Relaxed structures from a DFT study of Y on Ga's site in GaAs (F-43m)

They can include metastable forms, forms that only their symmetry keeps from distorting, and reference structures, such as a clean host or a free molecule. Many lattices were held, and may come from another functional. Learned potentials proposed many of the starting structures, and made any amorphous part.

A supercell with the defect (108 As, 107 Ga and 1 Y atoms), relaxed in r2SCAN:
216
Lattice="0 0 -17.0037 17.0042 0 0 0 -17.0043 0" pbc="T T T"
Ga 2.889 -14.116 -16.998
Ga 11.313 -11.313 -17.002
Ga 5.694 -5.694 -17.001
Ga 14.114 -2.888 -16.997
Y 0.009 -0.012 -16.991
As 7.086 -15.586 -15.587
As 12.751 -15.586 -15.587
As 9.916 -12.75 -15.586
As 15.585 -12.751 -15.587
As 4.291 -12.712 -15.582
As 1.417 -9.917 -15.587
As 7.095 -9.909 -15.581
As 12.75 -9.917 -15.585
As 4.253 -7.087 -15.585
As 9.908 -7.096 -15.581
As 15.587 -7.086 -15.587
As 1.417 -4.251 -15.586
As 7.087 -4.253 -15.585
As 12.712 -4.292 -15.582
As 4.253 -1.417 -15.587
As 9.917 -1.417 -15.587
As 1.57 -15.433 -15.437
As 15.429 -1.57 -15.434
Ga 5.676 -14.167 -14.166
Ga 11.334 -14.17 -14.169
Ga 2.838 -11.327 -14.167
Ga 8.504 -11.335 -14.166
Ga 14.169 -11.334 -14.169
Ga 0 -8.502 -14.167
Ga 5.67 -8.501 -14.166
Ga 11.335 -8.504 -14.166
Ga 2.835 -5.67 -14.169
Ga 8.501 -5.67 -14.166
Ga 14.167 -5.676 -14.166
Ga 5.67 -2.835 -14.169
Ga 11.327 -2.838 -14.166
Ga 8.502 0 -14.167
Ga 2.888 -16.995 -14.118
Ga 0.008 -14.115 -14.117
Ga 16.994 -2.888 -14.115
Ga 14.116 -0.006 -14.115
As 9.917 -15.585 -12.75
As 15.586 -15.586 -12.751
As 12.753 -12.753 -12.753
As 9.919 -9.919 -12.75
As 15.585 -9.917 -12.75
As 1.419 -7.087 -12.75
As 7.085 -7.085 -12.75
As 4.251 -4.251 -12.753
As 1.417 -1.418 -12.752
As 7.087 -1.419 -12.75
As 4.292 -15.583 -12.712
As 1.422 -12.712 -12.713
As 7.088 -12.749 -12.749
As 4.255 -9.916 -12.749
As 12.749 -7.088 -12.749
As 9.916 -4.255 -12.749
As 15.582 -4.293 -12.711
As 12.712 -1.422 -12.713
Ga 11.312 -17.002 -11.311
Ga 2.838 -14.167 -11.328
Ga 8.503 -14.167 -11.334
Ga 14.169 -14.169 -11.333
Ga 5.67 -11.335 -11.334
Ga 11.336 -11.337 -11.335
Ga 17.002 -11.312 -11.311
Ga 2.838 -8.501 -11.334
Ga 8.502 -8.502 -11.334
Ga 14.167 -8.504 -11.334
Ga 0.003 -5.694 -11.311
Ga 5.668 -5.668 -11.336
Ga 11.334 -5.67 -11.334
Ga 2.834 -2.835 -11.334
Ga 8.501 -2.838 -11.334
Ga 14.167 -2.838 -11.328
Ga 0 0 -11.333
Ga 5.693 -0.002 -11.311
As 1.417 -15.586 -9.918
As 7.096 -15.582 -9.908
As 12.75 -15.585 -9.916
As 9.919 -12.751 -9.919
As 15.585 -12.75 -9.917
As 4.254 -12.75 -9.916
As 1.422 -9.908 -9.909
As 7.086 -9.918 -9.918
As 12.751 -9.919 -9.919
As 4.253 -7.085 -9.919
As 9.918 -7.086 -9.918
As 15.582 -7.096 -9.908
As 1.418 -4.253 -9.917
As 7.084 -4.253 -9.919
As 12.749 -4.255 -9.916
As 4.253 -1.419 -9.917
As 9.908 -1.422 -9.909
As 15.586 -1.417 -9.918
Ga 0 -14.168 -8.502
Ga 5.67 -14.167 -8.5
Ga 11.335 -14.167 -8.503
Ga 2.838 -11.335 -8.5
Ga 8.502 -11.335 -8.502
Ga 14.167 -11.335 -8.503
Ga 0 -8.503 -8.501
Ga 5.67 -8.502 -8.502
Ga 11.335 -8.502 -8.502
Ga 2.838 -5.669 -8.503
Ga 8.502 -5.669 -8.502
Ga 14.167 -5.67 -8.501
Ga 0 -2.837 -8.502
Ga 5.669 -2.838 -8.503
Ga 11.335 -2.838 -8.5
Ga 2.837 0 -8.502
Ga 8.503 0 -8.501
Ga 14.168 0 -8.502
As 4.254 -15.585 -7.087
As 9.909 -15.582 -7.095
As 15.587 -15.587 -7.086
As 1.418 -12.75 -7.088
As 7.085 -12.751 -7.085
As 12.75 -12.75 -7.088
As 4.254 -9.919 -7.085
As 9.918 -9.918 -7.086
As 15.582 -9.909 -7.095
As 1.422 -7.095 -7.096
As 7.086 -7.086 -7.086
As 12.751 -7.085 -7.085
As 4.254 -4.255 -7.088
As 9.919 -4.254 -7.085
As 15.585 -4.254 -7.087
As 1.417 -1.417 -7.087
As 7.095 -1.422 -7.096
As 12.75 -1.418 -7.088
Ga 5.693 -17.002 -5.692
Ga 2.835 -14.169 -5.67
Ga 8.501 -14.167 -5.669
Ga 14.167 -14.167 -5.676
Ga 0.002 -11.313 -5.691
Ga 5.669 -11.336 -5.668
Ga 11.335 -11.335 -5.669
Ga 2.838 -8.504 -5.669
Ga 8.502 -8.502 -5.669
Ga 14.167 -8.501 -5.669
Ga 5.67 -5.67 -5.67
Ga 11.336 -5.669 -5.668
Ga 17.002 -5.693 -5.692
Ga 2.837 -2.838 -5.677
Ga 8.504 -2.838 -5.669
Ga 14.169 -2.835 -5.67
Ga 0.001 -0.001 -5.669
Ga 11.313 -0.002 -5.691
As 1.418 -15.586 -4.253
As 7.088 -15.585 -4.254
As 12.715 -15.582 -4.29
As 4.251 -12.753 -4.252
As 9.916 -12.75 -4.255
As 15.582 -12.715 -4.29
As 1.418 -9.916 -4.254
As 7.085 -9.919 -4.254
As 12.75 -9.916 -4.255
As 4.255 -7.088 -4.255
As 9.919 -7.085 -4.254
As 15.585 -7.088 -4.254
As 1.422 -4.291 -4.292
As 7.088 -4.254 -4.255
As 12.752 -4.251 -4.251
As 4.292 -1.422 -4.292
As 9.916 -1.419 -4.254
As 15.586 -1.418 -4.253
Ga 14.12 -16.995 -2.886
Ga 16.994 -14.121 -2.885
Ga 0.008 -2.887 -2.888
Ga 2.888 -0.007 -2.889
Ga 5.67 -14.169 -2.835
Ga 11.329 -14.167 -2.837
Ga 2.835 -11.333 -2.835
Ga 8.501 -11.335 -2.837
Ga 14.167 -11.329 -2.837
Ga 0 -8.502 -2.836
Ga 5.67 -8.503 -2.837
Ga 11.335 -8.501 -2.837
Ga 2.838 -5.676 -2.837
Ga 8.503 -5.67 -2.837
Ga 14.169 -5.67 -2.835
Ga 5.676 -2.837 -2.837
Ga 11.334 -2.835 -2.835
Ga 8.502 0 -2.836
As 15.446 -15.446 -1.56
As 1.57 -1.568 -1.572
As 4.253 -15.587 -1.419
As 9.918 -15.587 -1.418
As 1.417 -12.751 -1.419
As 7.088 -12.75 -1.419
As 12.715 -12.715 -1.422
As 4.254 -9.916 -1.419
As 9.909 -9.91 -1.422
As 15.587 -9.918 -1.417
As 1.417 -7.086 -1.418
As 7.096 -7.096 -1.422
As 12.75 -7.088 -1.419
As 4.292 -4.292 -1.422
As 9.916 -4.254 -1.419
As 15.586 -4.253 -1.418
As 7.086 -1.417 -1.418
As 12.751 -1.418 -1.419
Ga 8.502 -14.168 0
Ga 14.12 -14.12 -0.01
Ga 0 -11.334 0
Ga 5.693 -11.312 -0.002
Ga 2.837 -8.502 0
Ga 8.503 -8.503 0
Ga 14.168 -8.502 0
Ga 0 -5.671 0
Ga 11.312 -5.693 -0.002
Ga 2.888 -2.888 -0.01
Ga 8.502 -2.837 0
Ga 5.671 0 0
Ga 11.334 -0.001 0
